Relaxed surfaces of CoAl (Pm-3m)

Miller indices refer to the conventional cell with roughly a = 2.8 Å. A slab's termination, or an adsorbate's site, needn't be the most stable one. Unless it was free, the lattice is the bulk crystal's, which may come from another functional.

A (110) slab with Cl added as an adsorbate (Al8ClCo8), relaxed in RPBE with the first 8 atoms held:
17
Lattice="2.8739 4.0644 0 -2.8739 4.0644 0 0 0 20.1166" pbc="T T F"
Al -1.437 4.064 5.673
Al 1.437 4.064 5.673
Co 0 2.032 5.831
Co 0 6.097 5.831
Co 0 0 7.81
Al -1.437 2.032 7.787
Al 1.437 2.032 7.787
Co 0 4.064 7.81
Co -0.01 2.033 9.819
Al -1.437 4.07 9.803
Co 0.01 6.098 9.819
Al 1.437 4.072 9.851
Al 1.437 2.196 11.844
Co -2.758 4.151 11.817
Co -0.116 4.151 11.817
Al 1.437 6.008 11.928
Cl -1.437 3.572 13.719

A (110) slab with Cl added as an adsorbate (Al8ClCo8), relaxed in RPBE with the first 8 atoms held:
17
Lattice="2.8739 4.0644 0 -2.8739 4.0644 0 0 0 20.1166" pbc="T T F"
Al -1.437 4.064 5.673
Al 1.437 4.064 5.673
Co 0 2.032 5.831
Co 0 6.097 5.831
Co 0 0 7.81
Al -1.437 2.032 7.787
Al 1.437 2.032 7.787
Co 0 4.064 7.81
Co 0 2.032 9.815
Al -1.437 4.064 9.815
Co 0 6.097 9.815
Al 1.437 4.064 9.852
Co -2.765 4.064 11.846
Co -0.109 4.064 11.846
Al 1.437 2.146 11.871
Al 1.437 5.983 11.871
Cl -1.437 4.064 13.774

A (110) slab with Cl added as an adsorbate (Al8ClCo8), relaxed in RPBE with the first 8 atoms held:
17
Lattice="2.8739 4.0644 0 -2.8739 4.0644 0 0 0 20.1166" pbc="T T F"
Al -1.437 4.064 5.673
Al 1.437 4.064 5.673
Co 0 2.032 5.831
Co 0 6.097 5.831
Co 0 0 7.81
Al -1.437 2.032 7.787
Al 1.437 2.032 7.787
Co 0 4.064 7.81
Co 0 2.015 9.836
Al -1.443 4.057 9.816
Al 1.443 4.057 9.816
Co 0 6.101 9.813
Co 0 4.04 11.717
Co 0 8.022 11.818
Al -1.44 6.058 11.918
Al 1.44 6.058 11.918
Cl 0 1.062 13.843

A (110) slab with OH added as an adsorbate (Al8Co8HO), relaxed in RPBE with the first 8 atoms held:
18
Lattice="2.8739 4.0644 0 -2.8739 4.0644 0 0 0 20.1166" pbc="T T F"
Al -1.437 4.064 5.673
Al 1.437 4.064 5.673
Co 0 2.032 5.831
Co 0 6.097 5.831
Co 0 0 7.81
Al -1.437 2.032 7.787
Al 1.437 2.032 7.787
Co 0 4.064 7.81
Co 0.019 2.024 9.837
Al -1.437 4.049 9.778
Al 1.437 4.052 9.849
Co -0.019 6.089 9.837
Co -2.721 3.936 11.803
Co -0.153 3.937 11.803
Al 1.437 5.887 11.843
Al 1.437 2.181 11.967
O -1.437 4.844 13.198
H -1.437 4.75 14.16

A (110) slab with OH added as an adsorbate (Al8Co8HO), relaxed in RPBE with the first 8 atoms held:
18
Lattice="2.8739 4.0644 0 -2.8739 4.0644 0 0 0 20.1166" pbc="T T F"
Al -1.437 4.064 5.673
Al 1.437 4.064 5.673
Co 0 2.032 5.831
Co 0 6.097 5.831
Co 0 0 7.81
Al -1.437 2.032 7.787
Al 1.437 2.032 7.787
Co 0 4.064 7.81
Al -1.434 4.073 9.803
Al 1.434 4.073 9.803
Co 0 6.092 9.823
Co 0 2.052 9.857
Co 0 8.116 11.695
Co 0 4.181 11.778
Al -1.438 2.065 11.959
Al 1.438 2.065 11.959
O 0 2.649 13.251
H 0 3.019 14.151

A (110) slab with OH added as an adsorbate (Al8Co8HO), relaxed in RPBE with the first 8 atoms held:
18
Lattice="2.8739 4.0644 0 -2.8739 4.0644 0 0 0 20.1166" pbc="T T F"
Al -1.437 4.064 5.673
Al 1.437 4.064 5.673
Co 0 2.032 5.831
Co 0 6.097 5.831
Co 0 0 7.81
Al -1.437 2.032 7.787
Al 1.437 2.032 7.787
Co 0 4.064 7.81
Co 0.019 2.024 9.833
Al -1.447 4.055 9.797
Al 1.454 4.064 9.829
Co -0.025 6.1 9.827
Co -0.025 4.004 11.702
Co -2.772 3.979 11.83
Al 1.429 6.002 11.846
Al 1.45 2.102 12.04
O -2.08 5.104 13.439
H -1.479 4.574 13.99

A (110) slab with OH added as an adsorbate (Al8Co8HO), relaxed in RPBE with the first 8 atoms held:
18
Lattice="2.8739 4.0644 0 -2.8739 4.0644 0 0 0 20.1166" pbc="T T F"
Al -1.437 4.064 5.673
Al 1.437 4.064 5.673
Co 0 2.032 5.831
Co 0 6.097 5.831
Co 0 0 7.81
Al -1.437 2.032 7.787
Al 1.437 2.032 7.787
Co 0 4.064 7.81
Al -1.436 4.064 9.801
Al 1.438 4.064 9.801
Co 0.001 6.097 9.816
Co 0.001 2.032 9.867
Co 0.001 4.135 11.731
Co 0.001 8.058 11.731
Al -1.42 6.097 11.959
Al 1.423 6.097 11.959
O 0.003 2.032 13.298
H 0.006 2.032 14.273
